Relaxed structures from a DFT study of a Si dangling bond (backed by two N and one O) near the interface of SiO2 on Si3N4

They can include metastable forms and reference structures, such as a clean host or a free molecule. Learned potentials proposed many of the starting structures, and made any amorphous part.

A periodic cell (H10N81O75Si97, charge -2, net moment 1 μB), relaxed in HSE06:
263
Lattice="11.3 0 0 0 11.3 0 0.0291 0.0511 25.4063" pbc="T T T"
O 6.332 10.123 0.13
Si 9.682 2.427 0.222
Si 6.871 8.6 0.242
N 1.801 6.49 0.338
Si 3.244 9.738 0.298
O 9.042 5.902 0.36
N 10.727 7.892 0.442
O 10.351 10.617 0.422
O 11.114 3.138 0.805
O 5.013 5.912 0.769
N 4.205 8.367 0.814
N 1.693 9.291 0.846
Si 1.041 2.074 1.05
Si 6.117 4.78 1.096
N 3.819 11.149 1.058
N 8.491 2.926 1.342
Si 3.45 3.789 1.326
Si 5.56 10.936 1.263
Si 10.03 6.637 1.424
N 6.294 1.079 1.543
O 2.495 2.521 1.658
N 5.072 3.511 1.71
N 6.64 7.929 1.822
N 11.236 5.56 2.014
Si 1.558 6.154 1.966
Si 10.446 11.112 2.011
Si 7.864 1.452 2.119
N 0.468 0.995 2.229
N 2.73 4.962 2.32
N 7.164 5.23 2.393
Si 5.066 8.436 2.376
N 8.944 0.3 2.47
Si 1.342 9.216 2.555
Si 5.575 2.158 2.679
Si 8.101 3.818 2.764
N 5.243 10.076 2.775
Si 7.415 6.877 2.944
N 9.158 7.091 2.904
N 11.058 9.754 2.876
Si 3.796 11.049 2.855
N 1.55 7.564 3.065
H 10.35 9.063 3.084
N 7.101 2.538 3.382
Si 11.001 4.652 3.452
H 3.575 7.028 3.497
N 2.411 10.235 3.469
N 4.335 1.288 3.598
N 0.896 3.472 3.747
N 9.522 3.899 3.724
N 4.432 7.518 3.692
H 9.71 1.238 3.849
Si 0.654 1.752 3.845
Si 2.4 4.265 3.843
Si 9.671 6.713 4.547
N 10.448 1.391 4.554
N 11.194 6.035 4.641
N 6.842 7.334 4.566
N 2.451 5.694 4.719
Si 1.375 6.943 4.714
N 1.963 1.178 4.866
N 3.452 3.544 4.978
Si 3.54 1.878 5.067
Si 1.908 10.753 5.067
H 7.444 2.447 5.19
N 8.484 5.546 5.157
Si 5.264 7.209 5.158
Si 9.074 3.986 5.43
N 0.364 10.418 5.683
Si 10.325 0.333 5.821
N 9.268 7.794 5.838
Si 7.806 6.84 5.925
N 8.078 2.713 5.953
Si 3.331 5 5.95
N 4.887 5.676 6.024
N 1.889 7.714 6.202
N 3.108 10.158 6.185
H 10.919 4.935 6.335
H 5.604 10.709 6.283
N 8.968 10.686 6.294
N 5.095 8.292 6.543
N 4.211 1.545 6.641
N 10.24 4.239 6.616
Si 3.382 8.549 6.779
Si 9.326 9.087 6.896
Si 4.346 11.136 6.891
N 10.774 0.836 7.366
N 2.299 5.175 7.356
Si 5.82 5.275 7.429
N 7.017 6.569 7.399
Si 0.398 10.63 7.385
Si 7.512 2.486 7.543
N 6.104 3.553 7.636
Si 1.859 6.8 7.725
N 7.724 9.168 7.749
Si 6.35 8.152 7.848
Si 8.036 10.901 7.761
N 6.841 0.859 7.888
N 10.794 9.273 7.946
Si 4.716 2.553 8.049
N 1.674 0.186 8.142
Si 10.306 3.755 8.214
N 0.643 3.129 8.258
N 3.197 7.697 8.303
Si 0.578 1.466 8.477
N 8.969 2.696 8.509
Si 1.994 4.056 8.612
N 4.291 10.802 8.604
N 4.931 5.549 8.844
N 3.325 3.112 8.861
N 0.616 6.956 8.926
Si 5.695 0.36 9.182
N 8.91 11.161 9.217
Si 0.287 8.611 9.297
Si 4.316 7.019 9.426
Si 2.675 10.944 9.4
N 10.25 4.857 9.536
N 5.631 8.15 9.461
Si 9.456 1.461 9.629
N 5.158 1.86 9.645
H 5.271 4.969 9.6
N 1.741 9.53 9.859
N 11.134 1.304 10.033
N 1.726 4.837 10.135
H 9.413 4.787 10.093
Si 0.263 5.741 10.166
N 6.463 10.653 10.292
Si 3.629 2.261 10.372
N 2.595 0.912 10.586
Si 8.042 11.191 10.678
Si 5.852 9.152 10.835
N 10.923 8.707 10.877
N 8.404 1.583 10.976
N 3.865 6.498 11.017
H 8.811 7.074 10.994
Si 2.932 5.014 11.322
Si 0.752 1.08 11.504
Si 1.176 9.282 11.457
N 3.683 3.473 11.676
Si 9.985 7.561 11.731
N 11.167 6.262 11.802
O 7.006 8.74 11.936
N 4.448 9.176 11.906
Si 3.741 7.641 12.295
N 0.939 10.734 12.268
N 8.634 10.774 12.255
N 2.028 8.04 12.4
Si 8.978 1.195 12.525
N 10.601 1.618 12.682
O 2.232 5.432 12.747
Si 1.147 6.631 12.898
O 5.583 4.71 12.962
Si 7.379 9.947 13
N 6.025 11.057 13.048
Si 4.464 3.53 13.248
N 9.594 8.172 13.292
Si 4.555 10.235 13.314
H 10.122 9.021 13.466
O 5.288 2.216 13.642
O 3.23 11.121 13.575
O 7.91 1.673 13.684
N 4.641 7.043 13.742
Si 1.646 10.795 13.793
Si 5.99 5.954 13.908
O 7.441 6.74 13.881
Si 6.412 1.139 13.975
Si 0.031 1.913 14.139
O 1.08 3.139 14.25
O 0.805 6.891 14.481
Si 8.396 7.941 14.489
O 0.875 0.609 14.645
O 3.524 3.762 14.604
N 7.534 9.43 14.648
O 1.438 9.462 14.678
N 4.815 9.528 14.899
Si 4.479 7.905 15.226
O 10.214 2.197 15.269
O 6.19 5.174 15.329
Si 2.179 3.311 15.422
Si 1.484 8.044 15.418
O 6.329 0.511 15.489
Si 6.247 10.171 15.627
O 3 7.636 15.791
O 9.095 7.745 15.937
O 2.387 1.9 16.26
O 5.566 7.39 16.347
O 1.5 4.38 16.499
Si 6.298 5.98 16.717
Si 10.229 1.993 16.846
O 10.451 5.778 16.86
O 0.798 8.24 16.868
O 8.743 1.531 17.211
Si 9.267 6.805 17.236
O 0.069 0.961 17.316
O 6.138 9.949 17.25
Si 1.674 0.899 17.369
Si 0.179 4.668 17.431
O 7.78 6.14 17.358
O 1.955 10.574 17.479
O 10.569 3.358 17.613
O 5.456 5.107 17.744
Si 1.208 9.245 18.082
O 4.682 2.773 18.391
Si 7.959 1.775 18.582
O 7.266 3.239 18.614
Si 5.828 10.754 18.626
O 6.82 0.69 18.732
O 2.261 1.553 18.737
Si 5.792 3.899 18.742
O 9.637 7.535 18.653
O 11.097 9.693 18.747
O 4.374 0.145 18.784
O 0.571 5.125 18.918
Si 3.819 1.627 19.144
O 2.087 8.389 19.176
Si 9.972 8.855 19.558
O 9.026 1.489 19.748
O 8.558 9.594 19.784
O 6.036 9.827 19.947
O 5.729 4.622 20.176
O 3.824 6.559 20.203
Si 0.727 4.979 20.514
Si 2.498 7.473 20.472
O 3.903 2.105 20.683
O 1.829 3.815 20.728
O 1.31 6.447 20.936
Si 7.37 9.837 20.874
Si 4.826 5.612 21.079
O 10.584 8.76 21.073
Si 8.96 0.988 21.283
O 10.64 4.558 21.296
Si 3.115 3.24 21.522
O 7.66 11.315 21.527
O 10.236 0.067 21.628
O 2.878 8.462 21.704
O 8.954 2.418 22.047
O 3.985 4.538 21.956
O 5.785 6.537 21.961
O 7.277 8.689 22.009
Si 10.843 9.968 22.166
O 1.129 10.262 22.349
Si 10.05 3.546 22.466
O 2.66 2.46 22.831
Si 6.799 7.388 22.882
O 11.309 2.684 22.952
Si 2.194 9.205 22.961
O 8.065 6.446 23.272
O 10.172 9.505 23.546
Si 1.402 2.924 23.709
O 9.356 4.337 23.71
O 1.447 4.61 23.748
O 1.278 8.148 23.78
O 3.672 6.529 24.006
O 3.241 9.817 24.043
N 6.095 7.773 24.384
Si 8.337 5.364 24.459
Si 2.53 5.497 24.591
O 1.469 1.842 24.909
O 6.964 4.706 25.054
Si 4.694 7.16 25.138
Si 9.934 9.295 25.136
O 3.336 4.223 25.185
O 8.431 8.789 25.27
Si 1.076 8.01 25.379

A periodic cell (H21N162O150Si194, charge +1), relaxed in HSE06:
527
Lattice="11.3 11.3 0 -11.3 11.3 0 0.0291 0.0511 25.4063" pbc="T T T"
O 6.264 10.206 0.119
Si -4.474 8.642 0.232
Si 6.835 8.691 0.215
O -4.984 10.185 0.151
O -2.283 5.933 0.346
N 1.752 6.545 0.35
Si -8.099 9.749 0.298
Si 3.173 9.796 0.31
O 10.477 10.617 0.319
O -2.294 17.194 0.379
N 1.791 17.817 0.351
N -0.604 19.202 0.412
N -0.616 7.957 0.476
O -1.088 10.696 0.462
Si -1.691 2.293 0.694
O 4.935 5.995 0.759
N -7.116 8.396 0.82
N 4.144 8.429 0.809
O 4.978 17.239 0.791
N 1.621 9.357 0.883
N 1.661 20.593 0.873
O -0.248 2.993 0.965
Si 1.12 2.067 1.059
N -7.539 11.171 1.07
N 3.747 11.205 1.096
Si 1.153 13.385 1.132
O -0.175 14.394 1.095
Si 6.129 16.131 1.083
Si -5.25 16.173 1.051
N -3.024 3.131 1.298
Si 3.425 3.891 1.302
Si -5.812 10.948 1.272
Si 5.48 10.96 1.278
Si 3.485 15.169 1.333
Si -1.312 6.659 1.412
N -3.004 14.5 1.378
Si -1.292 17.953 1.386
N -5.077 12.405 1.593
N 6.252 12.373 1.632
O 2.529 2.59 1.661
O 2.571 13.872 1.72
N 5.089 14.848 1.73
N -6.263 14.875 1.693
N -4.684 7.998 1.832
N 6.599 8.047 1.81
N 9.246 12.206 1.823
Si 10.604 11.162 1.874
Si -1.494 14.013 1.898
N -0.115 5.555 2.005
Si 1.496 6.192 1.971
Si -0.745 11.206 1.973
Si -3.61 13.007 2.049
N -0.071 16.892 2.019
Si 1.557 17.501 1.976
Si 7.761 12.933 2.082
N 0.662 0.913 2.208
N -2.029 12.363 2.211
N 2.679 5.013 2.33
N 0.598 12.289 2.306
N 2.721 16.304 2.346
N -4.193 5.32 2.431
Si -6.272 8.457 2.382
Si 4.996 8.467 2.362
N -4.297 16.691 2.405
Si 1.279 9.252 2.592
Si 1.293 20.534 2.569
Si -5.863 13.523 2.706
Si 5.512 13.494 2.735
Si -3.274 3.928 2.812
N -6.104 10.105 2.791
N 5.177 10.1 2.795
N -0.331 21.101 2.841
N -2.162 7.145 2.902
N -0.341 9.84 2.905
Si -7.566 11.053 2.864
Si 3.74 11.071 2.891
Si -3.431 15.34 2.886
Si -3.936 18.306 2.913
N -2.169 18.439 2.867
H -1.042 20.384 2.92
Si -3.914 6.958 2.959
H -1.044 9.11 2.966
N 1.457 7.6 3.088
N 1.491 18.89 3.099
Si -0.33 4.64 3.448
N -4.331 13.942 3.421
N 7.066 13.88 3.422
H 3.633 6.909 3.466
N -8.927 10.218 3.498
N 2.359 10.251 3.517
N -1.726 15.075 3.504
Si -0.235 16.017 3.472
H 3.631 18.234 3.486
N -7.039 12.602 3.605
N 4.301 12.603 3.646
N 0.861 3.441 3.732
N -1.814 3.864 3.736
N -6.889 7.53 3.704
N 4.409 7.516 3.683
Si 0.688 1.708 3.828
Si 2.359 4.264 3.836
N 0.904 14.783 3.792
Si 2.426 15.579 3.862
H -1.571 12.687 3.977
Si 0.728 13.055 3.951
H -1.594 1.864 4.113
N -0.849 1.273 4.447
Si -1.65 6.73 4.53
Si -1.644 18.028 4.477
N -0.141 6.014 4.638
N 6.84 7.311 4.569
N -4.469 7.406 4.589
N -0.805 12.717 4.637
N -0.13 17.333 4.648
N 2.412 5.69 4.722
Si 1.338 6.941 4.73
N 2.436 16.999 4.747
Si 1.375 18.26 4.741
N -9.364 12.451 4.907
N -2.831 16.71 4.946
N 3.408 3.536 4.975
N 1.979 12.47 4.971
N 3.455 14.848 5.011
N -2.869 5.565 5.104
Si 5.246 7.188 5.149
Si -9.409 10.724 5.096
Si 1.91 10.732 5.134
Si -7.803 13.174 5.098
Si 3.554 13.184 5.136
Si -6.048 7.23 5.172
H -3.912 13.735 5.192
H 7.422 13.769 5.198
Si -2.201 15.192 5.418
Si -2.271 4.032 5.458
N 0.356 10.403 5.719
N 0.327 21.684 5.655
Si 10.278 11.572 5.763
N -2.059 18.968 5.847
Si -3.51 6.857 5.926
N -2.027 7.779 5.851
Si -0.977 11.595 5.859
N -3.234 13.957 5.928
Si -3.508 17.993 5.863
Si 3.294 4.991 5.95
N 4.866 5.644 5.999
N 8.072 14.011 5.954
Si 3.328 16.311 5.981
N 4.887 16.979 6.026
N 1.866 7.699 6.223
N -8.22 10.138 6.217
N 3.105 10.133 6.236
N 8.926 10.617 6.25
N 1.864 19.007 6.237
N -2.355 10.673 6.287
H -0.475 5.036 6.385
H -5.738 10.678 6.389
H 5.575 10.652 6.427
H -0.491 16.333 6.356
N 5.085 8.244 6.545
N -6.227 8.286 6.57
N -1.123 15.589 6.628
N -1.139 4.324 6.663
N -7.126 12.83 6.659
N 4.211 12.827 6.696
Si -7.934 8.531 6.816
Si 3.375 8.509 6.8
Si -1.99 9.071 6.911
Si -7.01 11.127 6.945
Si -2.016 20.317 6.875
Si 4.308 11.12 6.979
N -0.583 0.814 7.303
N -4.275 17.773 7.349
N 2.281 5.16 7.366
N -4.285 6.553 7.401
Si 0.386 10.606 7.43
N -0.545 12.115 7.389
Si -5.514 16.527 7.411
N 2.296 16.467 7.38
Si 5.813 16.566 7.436
Si 0.342 21.903 7.366
Si -3.819 13.758 7.54
Si 7.486 13.77 7.545
N -5.226 14.809 7.62
Si 1.842 6.784 7.749
N 7.713 9.11 7.731
N -3.595 9.15 7.738
Si 7.998 10.853 7.74
N 6.084 14.834 7.654
Si 6.357 8.078 7.827
Si -3.31 10.879 7.756
Si 1.847 18.089 7.76
Si -4.963 8.128 7.863
N -4.496 12.149 7.906
N 6.821 12.144 7.91
N -0.545 20.534 7.923
N -0.53 9.257 7.972
N -9.676 11.479 8.115
Si -6.622 13.826 8.071
Si 4.703 13.84 8.102
N 0.591 3.134 8.245
Si -1.039 3.781 8.243
N 1.672 11.489 8.156
Si -1.021 15.062 8.231
N 3.188 7.675 8.323
N 0.614 14.437 8.25
N 3.184 18.985 8.336
Si 0.528 1.468 8.387
Si 0.579 12.775 8.446
N -2.357 2.692 8.496
N -2.349 13.984 8.475
Si 1.959 4.044 8.619
Si 1.979 15.352 8.634
N -7.084 10.832 8.671
N 4.24 10.823 8.702
N 4.913 5.511 8.83
N -8.028 14.373 8.863
N 3.287 14.376 8.888
N 4.921 16.832 8.85
N 0.596 18.234 8.943
N 0.603 6.931 8.951
N -2.412 11.143 9.191
N 8.898 11.126 9.174
Si -5.636 11.652 9.224
Si 5.689 11.651 9.234
Si 0.254 8.578 9.32
Si 0.237 19.886 9.293
Si 4.32 6.988 9.431
N 5.656 8.098 9.444
Si -8.71 10.955 9.41
Si 4.317 18.304 9.449
N -5.666 8.135 9.47
Si 2.624 10.946 9.451
N -1.066 4.838 9.592
Si -1.864 12.733 9.571
Si 9.417 12.73 9.566
N -1.059 16.135 9.561
H -6.015 16.252 9.588
H 5.289 16.272 9.609
N -6.202 13.143 9.687
N 5.115 13.138 9.71
N 1.685 20.836 9.847
N 1.707 9.529 9.872
N -0.203 1.246 9.95
N -0.184 12.558 9.985
H -1.909 4.799 10.146
H -1.931 16.158 10.068
N 1.716 4.804 10.156
Si 0.258 5.718 10.21
N 1.72 16.113 10.164
Si 0.259 17.021 10.2
N -4.827 10.641 10.289
N 6.492 10.614 10.278
Si -7.732 13.581 10.4
Si 3.585 13.58 10.424
N -8.888 12.278 10.64
Si 8.075 11.145 10.666
Si -3.243 11.178 10.678
N 2.431 12.277 10.674
Si -5.416 9.13 10.848
Si 5.896 9.104 10.824
N -0.379 8.663 10.907
N -0.393 19.966 10.883
N 3.877 6.469 11.019
N 8.45 12.844 10.959
N -2.834 12.872 10.965
N 3.877 17.776 11.035
H -2.491 18.317 11.027
H -2.486 7.022 11.051
Si 2.937 5 11.34
Si 0.657 0.844 11.354
Si 0.669 12.143 11.389
Si 2.94 16.307 11.353
Si 1.19 9.194 11.473
Si 1.179 20.497 11.451
N -7.624 14.755 11.697
N 3.68 14.762 11.714
N -0.115 6.234 11.845
Si -1.314 7.519 11.784
N -0.124 17.535 11.83
Si -1.322 18.82 11.763
O -4.23 8.74 11.918
O 7.074 8.722 11.908
N 4.496 9.143 11.887
N -6.814 9.157 11.909
N 8.726 10.736 12.224
N -2.585 10.757 12.229
Si -7.525 7.624 12.317
Si 3.783 7.614 12.304
N -10.339 10.664 12.256
N 0.964 10.66 12.278
N 2.06 7.997 12.397
N 2.046 19.301 12.382
Si -2.203 12.469 12.485
Si 9.093 12.452 12.474
N -0.504 1.581 12.575
N -0.496 12.879 12.599
O 2.251 5.401 12.769
O 2.24 16.705 12.775
Si 1.174 6.6 12.936
O -5.696 16.021 12.932
Si 1.161 17.905 12.925
Si -3.846 9.931 13.001
Si 7.456 9.918 12.99
N 6.107 11.043 13.008
N -5.198 11.052 13.022
O 5.605 16.027 12.954
Si -6.773 14.818 13.248
N -1.682 8.147 13.333
Si -6.674 10.232 13.306
Si 4.635 10.218 13.289
Si 4.532 14.819 13.265
N -1.685 19.444 13.313
H -1.102 8.951 13.544
O -8.022 11.113 13.496
O 3.288 11.1 13.49
H -1.115 20.257 13.517
O -3.257 12.945 13.649
O 8.047 12.927 13.645
O -5.893 13.524 13.58
O 5.413 13.521 13.582
N 4.665 7.036 13.742
N -6.64 7.046 13.756
Si -9.583 10.74 13.778
Si 1.731 10.734 13.795
Si -5.289 5.954 13.929
O -3.844 6.746 13.903
Si -4.782 12.439 13.941
Si 6.52 12.427 13.934
Si -5.284 17.243 13.911
O -3.838 18.032 13.885
Si 0.12 1.875 14.119
Si 0.127 13.168 14.142
O 1.172 3.088 14.195
O 1.166 14.392 14.228
O 0.858 6.877 14.513
Si -2.887 7.933 14.531
O 0.846 18.182 14.502
Si -2.885 19.223 14.514
O 3.593 3.717 14.602
N -3.722 9.438 14.649
N 7.577 9.425 14.639
O -10.353 11.868 14.599
O 0.971 11.869 14.614
O 3.595 15.012 14.618
O 1.536 9.418 14.677
O 1.527 20.722 14.658
N -6.442 9.543 14.889
N 4.862 9.531 14.873
O -1.051 2.132 15.178
Si -6.777 7.918 15.244
Si 4.531 7.907 15.23
O -1.056 13.401 15.191
O -5.105 5.16 15.34
O -5.098 16.448 15.321
Si 2.236 3.293 15.415
O 6.407 11.815 15.446
Si 2.241 14.591 15.438
Si 1.537 19.322 15.447
Si 1.549 8.016 15.461
O -4.893 11.829 15.454
Si -5.008 10.192 15.623
Si 6.291 10.179 15.617
O 3.067 7.621 15.829
O 3.053 18.932 15.826
O -2.197 7.764 15.979
O -2.186 19.048 15.956
O -5.667 7.401 16.333
O 5.653 7.395 16.31
O -8.895 13.184 16.251
O 2.412 13.182 16.274
O 1.533 4.383 16.442
O 1.544 15.679 16.471
Si -4.973 5.972 16.729
Si -4.962 17.264 16.706
Si -1.062 1.987 16.78
O -0.802 5.807 16.842
Si -1.066 13.272 16.793
O -0.785 17.102 16.843
O 0.835 8.243 16.884
O 0.821 19.549 16.867
O -5.154 9.976 17.234
O 6.134 9.967 17.229
O -2.557 12.849 17.166
O 8.743 12.871 17.152
Si -2 18.086 17.237
O 0.075 0.959 17.264
Si -2.007 6.795 17.257
O 0.078 12.255 17.284
O -3.472 17.389 17.332
Si 0.214 4.673 17.386
O -3.484 6.104 17.354
Si -9.619 12.2 17.376
Si 1.684 12.198 17.394
Si 0.214 15.962 17.399
O -0.709 3.369 17.496
O -9.337 10.58 17.488
O 1.963 10.578 17.499
O -0.721 14.664 17.49
O -5.836 16.439 17.743
O 5.462 16.433 17.763
Si 1.219 9.252 18.107
Si 1.212 20.554 18.09
O -6.634 14.111 18.399
O 4.66 14.103 18.431
Si -3.341 13.098 18.543
Si 7.964 13.097 18.536
Si -5.477 10.781 18.609
Si 5.827 10.776 18.607
O -4.038 14.558 18.582
O 7.259 14.554 18.597
O -1.645 7.51 18.682
O -4.473 12.008 18.707
O 6.837 11.999 18.686
O -9.049 12.876 18.737
Si -5.508 15.224 18.738
O -1.649 18.814 18.657
O -0.213 20.997 18.723
O -0.203 9.681 18.762
O -6.928 11.478 18.76
O 4.377 11.473 18.777
O 2.249 12.866 18.759
Si 5.789 15.217 18.758
O 0.598 5.088 18.885
O 0.577 16.355 18.909
Si -7.487 12.952 19.142
O 2.104 8.409 19.198
Si 3.81 12.941 19.17
O 2.079 19.691 19.186
Si -1.329 20.151 19.536
Si -1.333 8.846 19.57
O -2.27 12.819 19.712
O 9.04 12.809 19.697
O -2.753 9.579 19.775
O 8.557 9.584 19.769
O -5.281 9.844 19.921
O 6.032 9.844 19.922
O 3.836 6.584 20.228
O -5.559 15.943 20.177
O 5.73 15.927 20.201
O 3.806 17.847 20.224
Si 0.728 4.983 20.486
Si 2.5 7.483 20.484
Si 0.711 16.259 20.509
Si 2.478 18.762 20.472
O 1.829 3.827 20.735
O -7.403 13.41 20.69
O 3.879 13.385 20.723
Si -3.951 9.848 20.847
Si 7.365 9.853 20.845
O 1.807 15.101 20.769
O 1.301 6.454 20.911
O 1.283 17.735 20.919
O -0.702 20.063 21.045
Si 4.838 5.624 21.085
O -0.74 8.775 21.099
Si 4.812 16.905 21.098
Si -2.363 12.304 21.239
Si 8.958 12.306 21.229
O -0.665 4.566 21.264
O -0.676 15.838 21.297
Si 3.123 3.258 21.516
O -3.655 11.328 21.49
O 7.661 11.335 21.485
O -1.082 11.396 21.607
O 10.232 11.384 21.597
Si 3.1 14.53 21.551
O 2.853 8.469 21.734
O 2.849 19.753 21.713
O -2.354 2.423 22.018
O 3.992 4.553 21.962
O -5.543 6.538 21.993
O 5.79 6.536 21.994
O -4.066 8.722 22.006
O 7.259 8.723 22.003
O -2.385 13.712 22.04
O 3.972 15.829 21.983
Si -0.473 21.28 22.12
Si -0.477 10.007 22.152
O 1.107 10.303 22.345
Si -1.282 3.577 22.433
O -10.195 10.28 22.361
Si -1.307 14.853 22.463
O -8.656 13.807 22.839
Si -4.526 7.419 22.871
Si 6.793 7.429 22.877
Si -9.132 9.216 22.95
O 2.609 13.776 22.874
O -0.038 2.718 22.98
Si 2.16 9.243 22.958
O -0.077 13.989 23.037
O -3.239 6.517 23.278
O -3.234 17.826 23.326
O -1.187 20.793 23.485
O -1.134 9.592 23.57
Si 1.373 2.989 23.675
O -1.997 4.357 23.665
O 1.398 4.672 23.748
Si 1.34 14.269 23.709
O -2.028 15.638 23.68
O 1.232 8.206 23.802
O 1.396 15.945 23.78
O 1.251 19.466 23.785
O 3.613 6.616 23.992
O 3.647 17.854 24.012
O -8.099 9.83 24.055
O 3.177 9.877 24.067
Si -2.977 5.395 24.425
N -5.237 7.812 24.385
N 6.067 7.846 24.378
Si -2.989 16.672 24.448
Si 2.479 5.573 24.57
Si 2.507 16.823 24.587
H -1.774 1.868 24.725
O 1.452 1.936 24.906
O -4.383 4.801 25.023
O 1.396 13.248 24.975
O -4.406 16.089 25.037
Si -6.626 7.182 25.136
Si 4.648 7.242 25.106
Si -1.412 9.335 25.13
Si -1.367 20.607 25.069
O 3.302 4.308 25.168
O 3.311 15.552 25.196
O -2.91 8.847 25.281
O 8.413 8.929 25.341
Si 1.029 8.065 25.392
Si 1.055 19.325 25.373
